Relaxed structures: Fm-3m Rb2SnCl6(111) on R-3m RbHoSe2(0001)

2 cells of Rb2SnCl6(111) on 6 of RbHoSe2(0001), with [10-1] along [1-100]; the film is strained by +2.1% and +2.1% in the plane and −0.9% along its normal. The learned potential PET-MAD placed the film on the substrate, for up to three pairs of terminations. DFT then relaxed up to 6 Å on each side of the interface, with the rest of the substrate held and the rest of the film rigid, and the same atoms of each slab alone.

The interface (48 Cl, 18 Ho, 34 Rb, 36 Se and 8 Sn atoms), relaxed in r2SCAN+rVV10:
144
Lattice="-6.2643 -3.6167 0 6.2643 -10.85 0 0 0 60.48" pbc="T T F"
Rb 2.071 -10.864 7.194
Rb -0.017 -7.248 7.194
Rb -2.105 -3.631 7.194
Se -0.012 -12.063 9.316
Se -2.1 -8.447 9.316
Se 2.098 -8.434 9.311
Se -4.188 -4.83 9.316
Se 0.01 -4.817 9.311
Se -2.079 -1.201 9.311
Ho -0.02 -9.656 10.885
Ho 4.189 -9.64 10.877
Ho -2.108 -6.039 10.885
Ho 2.1 -6.023 10.877
Ho -4.196 -2.423 10.885
Ho 0.012 -2.407 10.877
Se 2.088 -10.85 12.459
Se 0 -7.233 12.459
Se 4.176 -7.233 12.459
Se -2.088 -3.617 12.459
Se 2.088 -3.617 12.459
Se 0 0 12.459
Rb 0 -12.056 14.857
Rb -2.088 -8.439 14.857
Rb 2.088 -8.439 14.857
Rb -4.176 -4.822 14.857
Rb 0 -4.822 14.857
Rb -2.088 -1.206 14.857
Se 0 -9.645 17.254
Se 4.176 -9.645 17.254
Se -2.088 -6.028 17.254
Se 2.088 -6.028 17.254
Se -4.176 -2.411 17.254
Se 0 -2.411 17.254
Ho 2.088 -10.85 18.806
Ho 0 -7.233 18.806
Ho 4.176 -7.233 18.806
Ho -2.088 -3.617 18.806
Ho 2.088 -3.617 18.806
Ho 0 0 18.806
Se 0 -12.056 20.358
Se -2.088 -8.439 20.358
Se 2.088 -8.439 20.358
Se -4.176 -4.822 20.358
Se 0 -4.822 20.358
Se -2.088 -1.206 20.358
Rb 0 -9.645 22.755
Rb 4.176 -9.645 22.755
Rb -2.088 -6.028 22.755
Rb 2.088 -6.028 22.755
Rb -4.176 -2.411 22.755
Rb 0 -2.411 22.755
Se 2.088 -10.835 25.113
Se 4.151 -7.199 25.128
Se -6.255 -3.631 25.113
Se -4.168 -7.225 25.163
Se -0.017 -7.218 25.168
Se -2.081 -3.625 25.151
Ho -0.024 -12.049 26.609
Ho 4.188 -12.042 26.696
Ho 2.086 -8.427 26.722
Ho -4.178 -4.819 26.729
Ho 0.015 -4.801 26.747
Ho -2.095 -8.428 26.756
Se 2.058 -13.22 28.181
Se 0.006 -9.693 28.236
Se 4.16 -9.65 28.183
Se -2.098 -5.991 28.301
Se 2.111 -6.015 28.252
Se 0.02 -2.373 28.254
Rb 0.069 -7.259 30.447
Rb -0.111 -12.276 30.485
Rb -2.128 -3.343 30.473
Cl -1.112 -5.126 33.047
Cl -4.373 -2.909 32.977
Cl -1.059 -1.25 33.05
Rb -4.189 -6.91 33.089
Cl -0.993 -8.692 33.23
Cl 2.01 -6.814 33.153
Cl -1.246 -12.191 33.462
Rb 2.139 -10.365 33.634
Sn -0.019 -14.047 34.582
Sn -0.026 -6.822 34.593
Cl -5.107 -4.998 35.764
Cl 0.937 -4.977 35.927
Cl -2.069 -6.812 35.977
Rb -2.086 -3.229 36.047
Cl 1.018 -12.364 36.074
Cl 4.32 -10.623 36.126
Rb -2.134 -10.345 36.133
Cl 1.03 -8.494 36.096
Rb -0.018 -14.03 38.933
Cl 3.153 -12.296 38.947
Cl -0.095 -10.409 38.948
Cl -3.111 -8.679 38.947
Rb -0.018 -6.797 38.933
Cl -0.095 -3.176 38.948
Cl 3.154 -8.536 38.953
Cl -3.111 -4.92 38.953
Sn -2.104 -10.413 40.351
Sn -2.104 -3.179 40.351
Cl -1.093 -12.147 41.752
Rb 2.07 -10.414 41.769
Cl -1.101 -8.672 41.752
Rb -4.194 -6.798 41.769
Cl 2.152 -6.801 41.755
Cl -1.093 -4.914 41.752
Cl -4.112 -3.184 41.755
Cl -1.101 -1.439 41.752
Cl 1.066 -12.153 44.685
Rb -2.106 -10.414 44.665
Cl 4.081 -10.409 44.68
Cl 1.065 -8.679 44.679
Cl -2.184 -6.793 44.68
Cl -5.199 -5.062 44.679
Cl 1.066 -4.92 44.685
Rb -2.106 -3.181 44.665
Sn 2.072 -10.413 46.083
Sn -4.192 -6.796 46.083
Rb -0.018 -14.031 47.501
Cl 3.083 -12.147 47.483
Cl 0.064 -10.418 47.487
Cl 3.075 -8.672 47.484
Cl -3.181 -8.531 47.483
Rb -0.018 -6.798 47.501
Cl -3.189 -5.055 47.484
Cl 0.064 -3.184 47.487
Cl -1.016 -12.313 50.414
Rb 2.071 -10.415 50.378
Cl -1.009 -8.524 50.42
Rb -4.193 -6.799 50.378
Cl 1.97 -6.793 50.41
Cl -1.016 -5.079 50.414
Cl -4.295 -3.177 50.41
Cl -1.009 -1.29 50.42
Sn -0.016 -14.03 51.863
Sn -0.016 -6.797 51.863
Rb -2.109 -10.417 53.004
Rb -2.109 -3.183 53.004
Cl 0.993 -12.275 53.225
Cl 4.231 -10.416 53.235
Cl 1.003 -8.543 53.229
Cl -2.034 -6.8 53.235
Cl 0.993 -5.041 53.225
Cl -5.261 -4.926 53.229

The strained slab of Fm-3m Rb2SnCl6(111) alone (48 Cl, 16 Rb and 8 Sn atoms), relaxed in r2SCAN+rVV10:
72
Lattice="-6.2643 -3.6167 0 6.2643 -10.85 0 0 0 33.6" pbc="T T F"
Cl -1.038 -12.266 6.799
Cl -1.034 -8.546 6.799
Cl 2.007 -6.784 6.797
Cl -1.038 -5.033 6.799
Cl -4.257 -3.167 6.797
Cl -1.034 -1.312 6.799
Rb 2.067 -10.405 7.022
Rb -4.197 -6.788 7.022
Sn -0.02 -14.021 8.152
Sn -0.02 -6.788 8.152
Cl 0.973 -12.298 9.604
Rb -2.108 -10.405 9.63
Cl 4.256 -10.407 9.605
Cl 0.977 -8.507 9.604
Cl -2.008 -6.791 9.605
Cl 0.973 -5.065 9.604
Cl -5.287 -4.891 9.604
Rb -2.108 -3.171 9.63
Rb -0.021 -14.023 12.516
Cl 3.151 -12.288 12.53
Cl -0.098 -10.402 12.531
Cl -3.114 -8.672 12.53
Cl 3.151 -8.529 12.536
Rb -0.021 -6.79 12.516
Cl -3.113 -4.912 12.536
Cl -0.098 -3.169 12.531
Sn -2.107 -10.405 13.935
Sn -2.107 -3.172 13.935
Cl -1.096 -12.14 15.335
Cl -1.104 -8.665 15.336
Cl 2.149 -6.794 15.338
Cl -1.096 -4.907 15.335
Cl -4.115 -3.177 15.338
Cl -1.104 -1.432 15.336
Rb 2.068 -10.407 15.353
Rb -4.197 -6.79 15.353
Rb -2.109 -10.407 18.248
Rb -2.109 -3.173 18.248
Cl 1.063 -12.146 18.268
Cl 4.078 -10.402 18.263
Cl 1.063 -8.672 18.262
Cl -2.186 -6.785 18.263
Cl -5.202 -5.055 18.262
Cl 1.063 -4.912 18.268
Sn 2.069 -10.405 19.666
Sn -4.195 -6.789 19.666
Rb -0.02 -14.024 21.084
Cl 3.08 -12.14 21.067
Cl 0.061 -10.41 21.07
Cl 3.072 -8.665 21.067
Cl -3.184 -8.523 21.067
Rb -0.02 -6.79 21.084
Cl -3.192 -5.048 21.067
Cl 0.061 -3.177 21.07
Cl -1.019 -12.305 23.997
Rb 2.068 -10.408 23.961
Cl -1.012 -8.517 24.003
Rb -4.196 -6.792 23.961
Cl 1.967 -6.786 23.994
Cl -1.019 -5.072 23.997
Cl -4.297 -3.17 23.994
Cl -1.012 -1.283 24.003
Sn -0.019 -14.023 25.446
Sn -0.019 -6.79 25.446
Rb -2.112 -10.409 26.587
Rb -2.112 -3.176 26.587
Cl 0.99 -12.267 26.809
Cl 4.228 -10.409 26.818
Cl 1.001 -8.535 26.813
Cl -2.036 -6.793 26.818
Cl 0.99 -5.034 26.809
Cl -5.264 -4.919 26.813
